Relaxed structures from a DFT study of the asymmetric 96° grain boundary (3 -2 5)/(-4 1 -5) in MnP-type NiSi

They can include metastable forms and reference structures, such as a clean host or a free molecule. Learned potentials proposed many of the starting structures, and made any amorphous part.

A form of the boundary (146 Ni and 146 Si atoms), relaxed in r2SCAN:
292
Lattice="8.2657 0 -0.0032 2.2569 14.1438 0.0143 2.6893 -6.3765 29.9869" pbc="T T T"
Ni 7.445 4.99 0.037
Ni 7.26 9.209 0.054
Si 9.996 12.96 0.347
Si 5.201 8.326 0.361
Si 7.175 11.576 0.446
Si 2.335 6.961 0.521
Ni 5.129 10.676 0.725
Ni 2.591 0.798 0.814
Ni 9.282 10.724 0.758
Ni 6.779 0.842 0.875
Si 4.721 -0.032 1.217
Si 1.25 4.629 1.157
Si 6.677 3.205 1.265
Si 4.18 12.709 1.311
Ni 4.616 2.324 1.541
Ni 8.805 2.362 1.591
Ni 4.395 6.621 1.667
Ni 8.567 6.661 1.712
Si 3.091 10.388 1.816
Si 3.696 4.365 2.139
Si 6.503 5.755 2.084
Si 8.491 9.001 2.114
Ni 2.35 8.172 2.44
Ni 6.42 8.101 2.459
Ni 6.218 12.346 2.468
Ni 10.438 12.351 2.543
Si 2.597 2.012 2.717
Si 8.344 11.496 2.776
Si 8.021 0.563 2.865
Si 5.476 10.153 2.969
Ni 1.91 -0.212 3.206
Ni 5.966 -0.378 3.288
Ni 5.757 3.949 3.295
Ni 1.679 4.041 3.344
Si 7.863 3.146 3.585
Si 4.373 7.837 3.631
Si 4.995 1.634 3.679
Si 1.595 6.39 3.67
Ni 3.689 5.568 4.017
Ni 3.375 9.989 3.991
Ni 7.769 5.522 4.101
Ni 7.523 9.818 4.101
Si 3.808 -0.751 4.506
Si 9.688 9.023 4.581
Si 3.393 12.22 4.639
Ni 7.066 1.333 4.842
Si 6.891 7.727 4.761
Ni 2.997 1.448 4.904
Ni 9.496 11.396 4.866
Ni 5.398 11.155 5.001
Si 0.937 0.563 5.18
Si 5.609 5.017 5.278
Si 2.968 3.838 5.352
Ni 9.149 2.883 5.512
Si 6.164 -0.813 5.566
Ni 5.089 2.819 5.566
Ni 9.047 7.142 5.611
Ni 4.85 7.106 5.694
Si 4.087 9.218 5.972
Si 7.512 10.959 6.072
Si 8.714 4.95 6.266
Ni 8.311 -1.012 6.533
Si 2.848 6.537 6.497
Si 7.135 2.73 6.616
Ni 6.949 6.28 6.587
Ni 4.071 -1.229 6.808
Ni 6.217 8.998 6.802
Si 4.139 1.168 6.933
Ni 10.336 8.692 7.098
Si 10.151 10.965 7.086
Ni 2.029 0.462 7.245
Ni 6.329 0.574 7.311
Si 4.446 3.719 7.482
Ni 2.334 4.59 7.581
Si 8.248 7.892 7.592
Si 9.453 2.539 7.797
Si 4.079 12.375 7.85
Ni 4.765 5.83 7.968
Ni 8.28 10.046 8.15
Si 6.163 10.928 8.097
Ni 4.034 10.043 8.164
Si 6.952 4.761 8.295
Si 8.269 0.272 8.536
Ni 3.211 2.42 8.842
Si 4.852 7.969 8.835
Ni 7.414 2.531 8.852
Ni 2.71 6.943 8.994
Si 5.322 1.657 9.082
Ni 6.881 6.91 9.09
Si 10.339 9.222 9.292
Si 9.263 11.746 9.299
Si 4.069 -1.063 9.376
Ni 1.945 -0.287 9.67
Ni 6.214 -0.322 9.683
Si 3.357 4.869 9.74
Ni 5.408 3.869 9.793
Ni 9.527 3.867 9.819
Si 8.929 6.193 9.856
Si 7.854 8.752 10.078
Ni 7.114 11.039 10.241
Si 5.001 10.096 10.342
Ni 11.219 11.076 10.355
Si 2.014 1.841 10.744
Ni 4.066 0.87 10.771
Ni 8.186 0.964 10.797
Si 6.422 5.684 10.936
Si 7.491 3.268 10.972
Si 3.656 7.095 11.15
Ni 5.767 8.05 11.06
Ni 9.836 7.984 11.16
Ni 2.83 -1.946 11.44
Ni 6.901 -1.943 11.542
Si 9.02 -1.031 11.503
Si 6.12 0.31 11.818
Si 5.026 2.722 11.817
Ni 4.348 5.013 11.899
Ni 8.473 5.109 11.942
Si 2.229 4.1 12.021
Ni 3.754 9.243 12.215
Si 9.972 10.164 12.179
Ni 7.825 9.311 12.269
Si 4.819 -2.586 12.47
Si 3.703 -0.232 12.709
Ni 2.992 2.063 12.849
Ni 7.057 2.102 12.893
Si 9.121 1.161 12.955
Ni 10.627 6.275 13.037
Si 8.559 7.234 12.985
Ni 6.436 6.32 13.101
Si 5.772 8.614 13.255
Si 4.663 11.02 13.393
Si 7.794 -1.777 13.717
Ni 1.643 -0.882 13.678
Ni 5.729 -0.874 13.735
Si 7.19 4.271 13.84
Ni 9.239 3.324 13.929
Ni 5.055 3.367 13.986
Si 4.377 5.639 14.093
Si 3.322 8.064 14.137
Si 8.75 9.457 14.419
Ni 10.865 10.341 14.39
Ni 6.678 10.391 14.422
Si 5.794 1.302 14.744
Ni 7.855 0.365 14.802
Ni 3.678 0.398 14.865
Si 2.994 2.686 15.009
Si 10.206 5.113 14.985
Ni 9.523 7.401 15.13
Ni 5.345 7.434 15.193
Si 7.407 6.497 15.251
Ni 6.522 -2.592 15.573
Ni 2.335 -2.542 15.605
Si 4.451 -1.658 15.576
Si 9.879 -0.264 15.858
Si 8.824 2.16 15.901
Ni 8.145 4.433 16.009
Ni 3.962 4.475 16.065
Si 6.011 3.528 16.155
Ni 7.472 8.673 16.26
Ni 11.557 8.681 16.317
Si 5.406 9.576 16.277
Si 8.538 -3.22 16.602
Si 7.428 -0.815 16.74
Ni 6.765 1.48 16.894
Si 4.641 0.566 17.009
Ni 2.573 1.524 16.958
Si 4.079 6.638 17.04
Ni 6.143 5.697 17.102
Ni 10.208 5.736 17.146
Si 9.497 8.032 17.286
Si 8.382 10.385 17.524
Ni 5.375 -1.512 17.726
Si 3.229 -2.364 17.815
Ni 9.446 -1.444 17.779
Si 10.972 3.699 17.973
Ni 4.728 2.69 18.053
Ni 8.852 2.787 18.095
Si 8.175 5.078 18.177
Si 7.081 7.489 18.177
Si 4.181 8.831 18.492
Ni 6.299 9.743 18.453
Ni 10.37 9.745 18.555
Ni 3.364 -0.184 18.835
Si 9.545 0.704 18.845
Ni 7.434 -0.251 18.934
Si 5.71 4.531 19.023
Si 6.778 2.115 19.059
Ni 5.014 6.835 19.198
Ni 9.134 6.93 19.224
Si 11.187 5.958 19.251
Ni 1.981 -3.277 19.64
Si 8.199 -2.297 19.652
Ni 6.086 -3.24 19.753
Si 5.347 -0.953 19.917
Si 4.271 1.606 20.139
Ni 3.674 3.933 20.175
Ni 7.792 3.93 20.202
Si 9.843 2.931 20.255
Ni 6.987 8.122 20.312
Ni 11.256 8.087 20.325
Si 9.132 8.862 20.619
Si 3.937 -3.946 20.695
Si 2.862 -1.423 20.702
Ni 6.319 0.89 20.905
Si 7.878 6.142 20.913
Ni 10.49 0.857 21.001
Ni 5.786 5.269 21.143
Si 8.348 -0.17 21.16
Ni 9.989 5.38 21.153
Si 4.932 7.528 21.458
Si 6.248 3.039 21.699
Ni 4.92 -2.246 21.845
Ni 9.166 -2.244 21.831
Si 7.037 -3.128 21.897
Ni 8.436 1.969 22.027
Si 9.121 -4.576 22.145
Si 3.747 5.26 22.197
Si 4.952 -0.093 22.403
Ni 10.867 3.21 22.414
Si 8.755 4.081 22.513
Ni 6.871 7.226 22.683
Ni 11.171 7.338 22.75
Si 3.05 -3.166 22.909
Ni 2.864 -0.892 22.897
Si 9.061 6.631 23.062
Ni 6.984 -1.199 23.192
Ni 9.129 9.029 23.187
Ni 6.251 1.519 23.408
Si 6.065 5.07 23.379
Si 10.353 1.262 23.498
Ni 4.889 8.811 23.461
Si 4.487 2.849 23.728
Si 5.689 -3.16 23.922
Si 9.113 -1.419 24.022
Ni 8.35 0.693 24.3
Ni 4.153 0.657 24.384
Ni 8.111 4.981 24.429
Si 7.037 8.612 24.429
Ni 4.052 4.916 24.483
Si 10.233 3.962 24.643
Si 7.591 2.782 24.717
Si 12.263 7.237 24.815
Ni 7.802 -3.356 24.994
Ni 3.704 -3.596 25.128
Ni 10.203 6.351 25.091
Si 6.309 0.073 25.234
Ni 6.134 6.466 25.153
Si 9.807 -4.42 25.355
Si 3.512 -1.223 25.414
Si 9.392 8.55 25.489
Ni 5.677 -2.019 25.894
Ni 5.431 2.277 25.894
Ni 9.825 -2.19 26.004
Ni 9.511 2.232 25.978
Si 11.605 1.409 26.325
Si 8.205 6.166 26.316
Si 8.827 -0.038 26.364
Si 5.337 4.653 26.409
Ni 11.521 3.758 26.651
Ni 7.443 3.851 26.7
Ni 7.234 8.178 26.707
Ni 11.29 8.011 26.789
Si 7.724 -2.353 27.025
Si 5.18 7.236 27.13
Si 4.856 -3.696 27.219
Si 10.604 5.787 27.278
Ni 2.763 -4.552 27.452
Ni 6.982 -4.546 27.527
Ni 6.78 -0.302 27.536
Ni 10.85 -0.372 27.554
Si 4.71 -1.202 27.881
Si 6.697 2.045 27.91
Si 9.504 3.434 27.856
Si 10.11 -2.589 28.179
Ni 4.633 1.138 28.283
Ni 8.806 1.178 28.327
Ni 4.395 5.437 28.404
Ni 8.585 5.475 28.454
Si 9.021 -4.91 28.684
Si 6.523 4.594 28.73
Si 11.951 3.171 28.838
Si 8.479 7.831 28.777
Ni 6.421 6.958 29.119
Ni 3.918 -2.925 29.236
Ni 10.61 7.001 29.181
Ni 8.071 -2.876 29.27
Si 6.025 -3.776 29.549
Si 10.865 0.839 29.473
Si 3.205 -5.161 29.648
Si 7.999 -0.526 29.634
Ni 5.94 -1.41 29.941
Ni 5.755 2.81 29.958

A form of the boundary (146 Ni and 146 Si atoms), relaxed in r2SCAN:
292
Lattice="8.2657 0 -0.006 2.2569 14.1438 -0.0122 2.6325 -6.3011 29.9487" pbc="T T T"
Ni 3.06 9.142 0.014
Ni 7.262 9.217 0.073
Si 5.199 8.33 0.355
Si 10 12.968 0.353
Si 2.337 6.954 0.516
Si 7.186 11.579 0.481
Ni 2.586 0.808 0.803
Ni 5.131 10.679 0.763
Ni 9.298 10.732 0.796
Ni 6.771 0.851 0.868
Si 1.242 4.622 1.116
Si 4.713 -0.023 1.215
Si 6.657 3.221 1.241
Si 4.184 12.716 1.325
Ni 4.599 2.342 1.518
Ni 8.788 2.377 1.568
Ni 4.395 6.608 1.655
Ni 8.575 6.646 1.697
Si 3.104 10.39 1.908
Si 6.514 5.755 2.047
Si 3.672 4.373 2.129
Si 8.525 8.995 2.116
Ni 6.447 8.109 2.393
Ni 2.389 8.171 2.432
Ni 6.231 12.358 2.49
Ni 10.44 12.382 2.548
Si 2.575 2.03 2.7
Si 8.363 11.498 2.831
Si 8.032 0.586 2.858
Si 5.545 10.142 2.972
Ni 1.916 -0.203 3.218
Ni 5.972 -0.345 3.268
Ni 5.73 4.001 3.288
Ni 1.648 4.064 3.312
Si 7.834 3.155 3.554
Si 4.415 7.828 3.589
Si 4.998 1.673 3.656
Si 1.563 6.421 3.691
Ni 3.663 5.593 4.025
Ni 7.757 5.504 4.093
Ni 7.605 9.77 4.13
Ni 3.484 9.935 4.109
Si 3.877 -0.665 4.492
Si 9.755 9.013 4.522
Si 6.802 7.603 4.62
Si 3.443 12.229 4.642
Ni 7.061 1.361 4.825
Ni 2.991 1.471 4.886
Ni 5.505 11.253 4.91
Ni 9.595 11.373 4.879
Si 0.928 0.582 5.195
Si 2.945 3.828 5.316
Si 5.578 5.111 5.299
Si 6.233 -0.815 5.536
Ni 5.077 2.871 5.533
Ni 9.119 2.921 5.486
Ni 8.93 7.261 5.602
Ni 4.768 7.255 5.73
Si 4.628 9.484 6.137
Si 7.62 10.979 6.078
Si 2.772 6.364 6.224
Si 8.674 4.988 6.267
Ni 6.805 8.856 6.523
Ni 8.357 -1.041 6.551
Si 7.106 2.738 6.605
Ni 6.939 6.298 6.616
Ni 4.128 -1.246 6.793
Ni 2.564 8.614 6.801
Si 4.16 1.179 6.889
Si 10.193 10.881 7.089
Ni 2.054 0.474 7.231
Ni 6.34 0.562 7.291
Si 4.449 3.751 7.462
Ni 2.309 4.569 7.527
Si 9.434 2.537 7.766
Si 8.646 7.775 7.76
Si 4.152 12.401 7.836
Ni 4.732 5.882 7.905
Si 6.144 10.822 8.025
Ni 8.269 10.027 8.192
Si 6.945 4.787 8.306
Ni 3.973 10.121 8.252
Si 8.268 0.269 8.521
Ni 3.202 2.439 8.803
Ni 7.398 2.53 8.829
Ni 2.573 6.969 8.926
Si 4.715 7.969 8.877
Ni 6.805 6.99 9.035
Si 5.309 1.657 9.054
Si 10.287 9.231 9.181
Si 9.249 11.737 9.276
Si 4.036 -1.076 9.352
Ni 6.178 -0.337 9.65
Ni 1.939 -0.259 9.657
Si 3.32 4.891 9.675
Ni 5.38 3.884 9.758
Ni 9.482 3.897 9.776
Si 8.848 6.225 9.84
Si 7.792 8.778 10.079
Ni 7.074 11.06 10.227
Si 4.972 10.117 10.347
Ni 11.16 11.056 10.385
Ni 4.041 0.888 10.74
Si 1.987 1.871 10.705
Ni 8.16 0.967 10.77
Si 7.456 3.277 10.944
Si 6.38 5.716 10.884
Si 3.579 7.109 11.114
Ni 5.703 8.049 11.051
Ni 9.788 8.026 11.147
Ni 2.808 -1.932 11.419
Ni 6.879 -1.933 11.52
Si 8.996 -1.028 11.473
Si 6.09 0.32 11.781
Si 4.997 2.739 11.785
Ni 4.301 5.033 11.853
Ni 8.425 5.12 11.913
Si 2.187 4.117 11.983
Ni 3.711 9.246 12.212
Si 9.924 10.17 12.178
Ni 7.777 9.321 12.264
Si 4.795 -2.567 12.455
Si 3.681 -0.211 12.679
Ni 2.961 2.084 12.816
Si 9.095 1.174 12.919
Ni 7.028 2.111 12.863
Ni 10.583 6.282 13.015
Si 8.521 7.244 12.965
Ni 6.397 6.329 13.067
Si 5.722 8.618 13.244
Si 4.623 11.031 13.366
Ni 1.621 -0.864 13.647
Si 7.771 -1.76 13.697
Ni 5.707 -0.85 13.71
Si 7.157 4.282 13.811
Ni 9.204 3.333 13.904
Ni 5.025 3.381 13.956
Si 4.339 5.645 14.058
Si 3.281 8.065 14.123
Si 8.712 9.465 14.412
Ni 10.826 10.349 14.375
Ni 6.64 10.396 14.397
Si 5.769 1.322 14.719
Ni 3.651 0.419 14.835
Ni 7.83 0.388 14.771
Si 2.961 2.702 14.98
Si 10.172 5.119 14.966
Ni 9.483 7.401 15.111
Si 7.364 6.499 15.227
Ni 5.303 7.432 15.175
Ni 6.494 -2.576 15.549
Si 4.421 -1.645 15.534
Ni 2.307 -2.529 15.571
Si 9.853 -0.245 15.823
Si 8.795 2.175 15.888
Ni 8.108 4.439 15.99
Ni 3.929 4.487 16.042
Si 5.976 3.538 16.135
Ni 7.426 8.67 16.236
Si 5.362 9.58 16.249
Ni 11.512 8.684 16.299
Si 8.511 -3.21 16.58
Si 7.412 -0.797 16.702
Ni 2.551 1.538 16.931
Ni 6.736 1.491 16.879
Si 4.613 0.576 16.981
Si 4.038 6.647 17.027
Ni 6.105 5.709 17.083
Ni 10.173 5.736 17.13
Si 9.452 8.032 17.267
Si 8.338 10.388 17.491
Ni 5.356 -1.5 17.682
Ni 9.422 -1.425 17.734
Si 3.209 -2.35 17.768
Ni 4.708 2.7 18.033
Si 10.946 3.704 17.963
Ni 8.832 2.787 18.093
Si 8.136 5.081 18.161
Si 7.043 7.501 18.165
Ni 6.254 9.753 18.426
Si 4.137 8.849 18.473
Ni 10.325 9.753 18.527
Ni 3.345 -0.205 18.799
Si 9.555 0.711 18.832
Ni 7.431 -0.229 18.895
Si 5.677 4.544 19.002
Si 6.753 2.104 19.062
Si 11.146 5.95 19.241
Ni 4.973 6.853 19.176
Ni 9.093 6.932 19.206
Ni 1.973 -3.235 19.561
Si 8.161 -2.296 19.599
Ni 6.059 -3.24 19.719
Si 5.341 -0.958 19.867
Si 4.286 1.596 20.106
Ni 3.651 3.923 20.17
Ni 7.753 3.937 20.188
Si 9.813 2.929 20.271
Ni 11.194 8.079 20.288
Ni 6.956 8.157 20.296
Si 9.097 8.896 20.594
Si 3.884 -3.917 20.67
Si 2.846 -1.411 20.765
Ni 6.328 0.831 20.911
Si 7.825 6.163 20.892
Ni 10.561 0.851 21.02
Si 8.418 -0.149 21.069
Ni 5.735 5.29 21.117
Ni 9.931 5.381 21.143
Si 4.866 7.551 21.424
Si 6.188 3.033 21.64
Ni 9.16 -2.3 21.694
Ni 4.864 -2.207 21.753
Si 6.989 -3.002 21.921
Ni 8.401 1.939 22.041
Si 8.981 -4.581 22.11
Si 4.487 0.045 22.186
Si 3.7 5.284 22.179
Ni 10.825 3.251 22.419
Si 8.684 4.07 22.484
Ni 6.794 7.259 22.655
Ni 11.079 7.346 22.715
Si 2.941 -3.061 22.857
Ni 10.569 -0.793 23.145
Si 8.973 6.641 23.057
Ni 9.006 9.066 23.153
Ni 6.194 1.522 23.33
Si 6.027 5.082 23.341
Ni 6.328 -1.035 23.423
Ni 4.777 8.862 23.395
Si 10.361 1.456 23.722
Si 4.459 2.832 23.679
Si 8.506 -1.664 23.809
Si 5.514 -3.159 23.868
Ni 8.366 0.565 24.216
Ni 4.204 0.559 24.344
Ni 8.056 4.949 24.413
Si 6.9 8.635 24.41
Ni 4.014 4.899 24.46
Si 7.555 2.709 24.647
Si 10.188 3.992 24.63
Si 12.205 7.238 24.751
Ni 7.629 -3.433 25.036
Ni 3.538 -3.552 25.067
Ni 10.142 6.349 25.06
Ni 6.072 6.459 25.121
Si 9.69 -4.409 25.304
Si 6.332 0.217 25.326
Si 3.378 -1.193 25.424
Si 9.256 8.486 25.454
Ni 9.649 -2.114 25.837
Ni 5.528 -1.95 25.816
Ni 9.47 2.227 25.921
Ni 5.376 2.316 25.853
Si 11.57 1.399 26.255
Si 8.136 6.148 26.29
Si 8.718 -0.007 26.357
Si 5.3 4.666 26.392
Ni 11.486 3.756 26.634
Ni 7.403 3.82 26.658
Ni 11.217 8.024 26.728
Ni 7.161 8.165 26.678
Si 7.588 -2.322 26.974
Si 4.77 -3.678 27.115
Si 5.101 7.234 27.088
Si 10.558 5.791 27.246
Ni 2.694 -4.561 27.398
Ni 6.903 -4.537 27.456
Ni 10.744 -0.35 27.514
Ni 6.686 -0.289 27.552
Si 4.608 -1.175 27.83
Si 9.461 3.447 27.817
Si 6.619 2.065 27.899
Si 10.03 -2.57 28.038
Ni 4.558 1.174 28.249
Ni 8.738 1.212 28.291
Ni 4.346 5.444 28.378
Ni 8.535 5.479 28.428
Si 8.95 -4.895 28.621
Si 6.476 4.599 28.705
Si 8.42 7.843 28.731
Si 11.891 3.198 28.83
Ni 3.835 -2.911 29.15
Ni 6.362 6.97 29.078
Ni 10.547 7.013 29.143
Ni 8.002 -2.859 29.183
Si 10.797 0.866 29.43
Si 5.948 -3.758 29.465
Si 3.133 -5.148 29.593
Si 7.934 -0.509 29.591
Ni 5.871 -1.396 29.873
Ni 10.074 -1.321 29.932

A form of the boundary (146 Ni and 146 Si atoms), relaxed in r2SCAN:
292
Lattice="8.2657 0 -0.0073 2.2569 14.1438 0.009 2.5329 -6.2785 29.9202" pbc="T T T"
Ni 3.057 9.19 0.033
Ni 7.263 9.216 0.072
Si 5.199 8.331 0.358
Si 10.003 12.971 0.357
Si 2.336 6.954 0.515
Si 7.186 11.576 0.479
Ni 2.585 0.808 0.805
Ni 5.129 10.681 0.768
Ni 9.303 10.733 0.798
Ni 6.771 0.853 0.866
Si 1.239 4.621 1.112
Si 4.713 -0.023 1.21
Si 6.658 3.219 1.238
Si 4.182 12.719 1.332
Ni 4.598 2.34 1.521
Ni 8.79 2.375 1.565
Ni 4.395 6.604 1.652
Ni 8.574 6.643 1.694
Si 3.106 10.388 1.927
Si 6.513 5.749 2.042
Si 3.67 4.369 2.126
Si 8.527 8.994 2.109
Ni 6.45 8.106 2.388
Ni 2.39 8.169 2.431
Ni 6.229 12.358 2.489
Ni 10.448 12.386 2.552
Si 2.572 2.025 2.705
Si 8.363 11.505 2.817
Si 8.039 0.592 2.862
Si 5.545 10.141 2.98
Ni 5.981 -0.336 3.246
Ni 1.908 -0.202 3.229
Ni 5.727 3.996 3.288
Ni 1.644 4.062 3.306
Si 7.833 3.154 3.547
Si 4.42 7.821 3.582
Si 4.997 1.669 3.658
Si 1.564 6.417 3.689
Ni 3.665 5.584 4.022
Ni 7.758 5.505 4.084
Ni 7.606 9.775 4.115
Ni 3.492 9.916 4.134
Si 3.882 -0.661 4.482
Si 9.749 9.003 4.513
Si 6.809 7.598 4.61
Si 3.46 12.23 4.674
Ni 7.067 1.362 4.825
Ni 9.602 11.374 4.841
Ni 2.983 1.458 4.893
Ni 5.521 11.251 4.924
Si 0.937 0.571 5.251
Si 2.94 3.814 5.306
Si 5.572 5.101 5.306
Si 6.245 -0.799 5.503
Ni 5.069 2.854 5.544
Ni 9.112 2.922 5.483
Ni 8.935 7.25 5.608
Ni 4.769 7.258 5.721
Si 7.64 10.976 6.062
Si 2.781 6.34 6.212
Si 4.665 9.491 6.163
Si 8.655 4.989 6.259
Ni 6.837 8.847 6.494
Ni 8.31 -1.054 6.56
Si 7.102 2.755 6.597
Ni 6.927 6.299 6.616
Ni 4.263 -1.204 6.735
Ni 2.591 8.599 6.738
Si 4.117 1.173 6.906
Si 10.131 10.804 7.002
Ni 2.062 0.341 7.308
Ni 6.305 0.589 7.278
Si 4.431 3.754 7.463
Ni 2.282 4.541 7.503
Si 9.433 2.473 7.748
Si 8.624 7.8 7.756
Ni 4.708 5.888 7.897
Si 6.071 10.911 7.945
Ni 8.234 10.078 8.183
Si 6.972 4.805 8.324
Ni 3.949 10.065 8.259
Si 3.557 12.283 8.268
Si 8.195 0.312 8.535
Ni 3.171 2.456 8.81
Ni 7.376 2.55 8.82
Ni 2.526 6.99 8.907
Si 4.685 7.961 8.888
Ni 6.776 7.011 9.028
Si 3.907 -0.98 9.149
Si 5.287 1.681 9.065
Si 10.231 9.243 9.172
Si 9.239 11.785 9.242
Ni 6.06 -0.352 9.642
Ni 1.862 -0.216 9.721
Ni 5.346 3.912 9.743
Ni 9.436 3.925 9.75
Si 3.279 4.914 9.658
Si 8.809 6.248 9.84
Si 7.725 8.844 10.057
Ni 7.034 11.184 10.16
Si 4.989 10.151 10.328
Ni 11.159 11.11 10.325
Ni 3.975 0.905 10.729
Si 1.922 1.909 10.712
Ni 8.087 0.986 10.785
Si 7.415 3.3 10.937
Si 6.334 5.741 10.88
Ni 5.67 8.071 11.042
Si 3.533 7.141 11.107
Ni 9.741 8.056 11.135
Ni 2.759 -1.903 11.421
Ni 6.831 -1.904 11.505
Si 8.939 -1.003 11.518
Si 6.02 0.336 11.773
Si 4.938 2.765 11.768
Ni 4.251 5.06 11.84
Ni 8.378 5.149 11.91
Si 2.137 4.149 11.973
Ni 3.675 9.304 12.174
Ni 7.74 9.364 12.244
Si 9.886 10.21 12.155
Si 4.749 -2.525 12.424
Si 3.616 -0.181 12.677
Ni 2.906 2.116 12.81
Si 9.039 1.207 12.936
Ni 6.966 2.134 12.855
Si 8.47 7.28 12.948
Ni 10.532 6.313 13.001
Ni 6.347 6.359 13.06
Si 5.684 8.659 13.222
Si 4.58 11.068 13.36
Si 7.704 -1.729 13.697
Ni 1.563 -0.834 13.667
Ni 5.643 -0.817 13.715
Si 7.103 4.312 13.804
Ni 4.973 3.41 13.942
Ni 9.149 3.368 13.899
Si 4.286 5.679 14.046
Si 3.236 8.108 14.083
Si 8.67 9.502 14.393
Ni 6.599 10.437 14.376
Ni 10.778 10.387 14.36
Si 5.711 1.353 14.716
Ni 3.591 0.45 14.836
Ni 7.773 0.416 14.78
Si 2.908 2.736 14.973
Si 10.121 5.153 14.955
Ni 9.438 7.439 15.092
Ni 5.256 7.473 15.147
Si 7.318 6.536 15.211
Si 4.359 -1.614 15.534
Ni 2.251 -2.498 15.568
Ni 6.43 -2.549 15.551
Si 9.793 -0.219 15.845
Si 8.743 2.21 15.882
Ni 3.88 4.521 16.029
Ni 8.056 4.479 15.986
Si 5.926 3.577 16.124
Ni 7.385 8.706 16.213
Si 5.324 9.618 16.23
Ni 11.466 8.722 16.26
Si 8.449 -3.18 16.567
Si 7.345 -0.771 16.705
Ni 6.681 1.53 16.867
Ni 2.497 1.575 16.927
Si 4.559 0.609 16.979
Si 3.99 6.681 16.991
Ni 6.063 5.754 17.073
Ni 10.123 5.773 17.117
Si 9.413 8.07 17.25
Si 8.28 10.413 17.504
Ni 5.289 -1.476 17.684
Si 3.143 -2.321 17.773
Ni 9.354 -1.415 17.753
Ni 4.651 2.739 18.017
Si 10.892 3.739 17.955
Ni 8.778 2.829 18.087
Si 8.091 5.123 18.159
Si 7.009 7.553 18.155
Si 4.09 8.891 18.409
Ni 6.198 9.792 18.423
Ni 10.27 9.792 18.506
Ni 3.288 -0.167 18.793
Si 9.496 0.748 18.82
Ni 7.359 -0.183 18.885
Si 6.695 2.148 19.047
Si 5.614 4.588 18.99
Ni 4.942 6.903 19.142
Si 11.107 5.98 19.216
Ni 9.054 6.983 19.198
Ni 1.87 -3.221 19.602
Si 8.04 -2.262 19.599
Ni 5.994 -3.296 19.767
Si 5.304 -0.955 19.87
Si 4.22 1.64 20.087
Ni 3.593 3.963 20.178
Ni 7.683 3.977 20.185
Ni 11.167 8.105 20.206
Si 9.75 2.975 20.269
Ni 6.969 8.241 20.285
Si 3.79 -3.897 20.685
Si 2.798 -1.355 20.755
Si 9.122 8.869 20.778
Ni 6.253 0.878 20.899
Si 7.742 6.208 20.862
Si 8.344 -0.073 21.04
Ni 10.502 0.899 21.02
Ni 5.653 5.338 21.107
Ni 9.858 5.433 21.117
Si 4.834 7.577 21.392
Si 6.057 3.083 21.603
Si 9.472 -4.395 21.659
Ni 4.795 -2.189 21.744
Ni 9.08 -2.176 21.669
Si 6.958 -3.022 21.982
Ni 8.321 2.001 22.03
Si 4.405 0.089 22.171
Si 3.596 5.415 22.18
Ni 10.747 3.348 22.424
Si 8.598 4.135 22.465
Ni 6.723 7.3 22.649
Ni 10.967 7.548 22.619
Si 2.898 -2.915 22.926
Si 8.912 6.715 23.021
Ni 10.438 -0.711 23.189
Ni 8.766 9.092 23.193
Ni 6.102 1.59 23.311
Si 5.927 5.133 23.331
Ni 6.192 -0.958 23.433
Ni 4.719 8.942 23.367
Si 10.248 1.549 23.715
Si 4.374 2.9 23.669
Si 8.364 -1.603 23.764
Si 5.389 -3.087 23.865
Ni 8.26 0.631 24.206
Ni 4.094 0.639 24.319
Ni 3.917 4.966 24.444
Ni 7.96 5.035 24.384
Si 6.784 8.687 24.425
Si 7.457 2.788 24.622
Si 10.089 4.075 24.622
Si 12.092 7.317 24.676
Ni 7.508 -3.363 25.003
Ni 10.046 6.43 25.034
Ni 3.427 -3.485 25.086
Ni 5.962 6.526 25.103
Si 9.569 -4.341 25.253
Si 6.22 0.291 25.317
Si 3.28 -1.114 25.414
Si 9.147 8.55 25.445
Ni 9.537 -2.028 25.793
Ni 5.423 -1.886 25.812
Ni 5.271 2.384 25.844
Ni 9.364 2.304 25.905
Si 11.464 1.472 26.238
Si 8.609 0.068 26.345
Si 8.032 6.219 26.27
Si 5.196 4.734 26.381
Ni 11.385 3.826 26.622
Ni 7.301 3.893 26.639
Ni 11.12 8.09 26.699
Ni 7.048 8.224 26.681
Si 7.484 -2.253 26.947
Si 4.665 -3.616 27.11
Si 4.99 7.297 27.065
Si 10.457 5.863 27.223
Ni 2.581 -4.497 27.376
Ni 6.8 -4.469 27.439
Ni 10.639 -0.281 27.496
Ni 6.579 -0.217 27.539
Si 4.502 -1.105 27.818
Si 9.359 3.52 27.802
Si 6.516 2.139 27.885
Si 9.923 -2.499 28
Ni 4.455 1.246 28.233
Ni 8.634 1.284 28.275
Ni 4.239 5.514 28.362
Ni 8.431 5.549 28.407
Si 8.846 -4.83 28.596
Si 6.371 4.67 28.69
Si 8.316 7.912 28.717
Si 11.79 3.268 28.815
Ni 3.726 -2.844 29.129
Ni 6.258 7.035 29.061
Ni 10.444 7.081 29.122
Ni 7.9 -2.792 29.159
Si 5.843 -3.687 29.448
Si 10.693 0.934 29.412
Si 3.026 -5.082 29.57
Si 7.83 -0.442 29.569
Ni 5.766 -1.327 29.855
Ni 9.972 -1.302 29.894
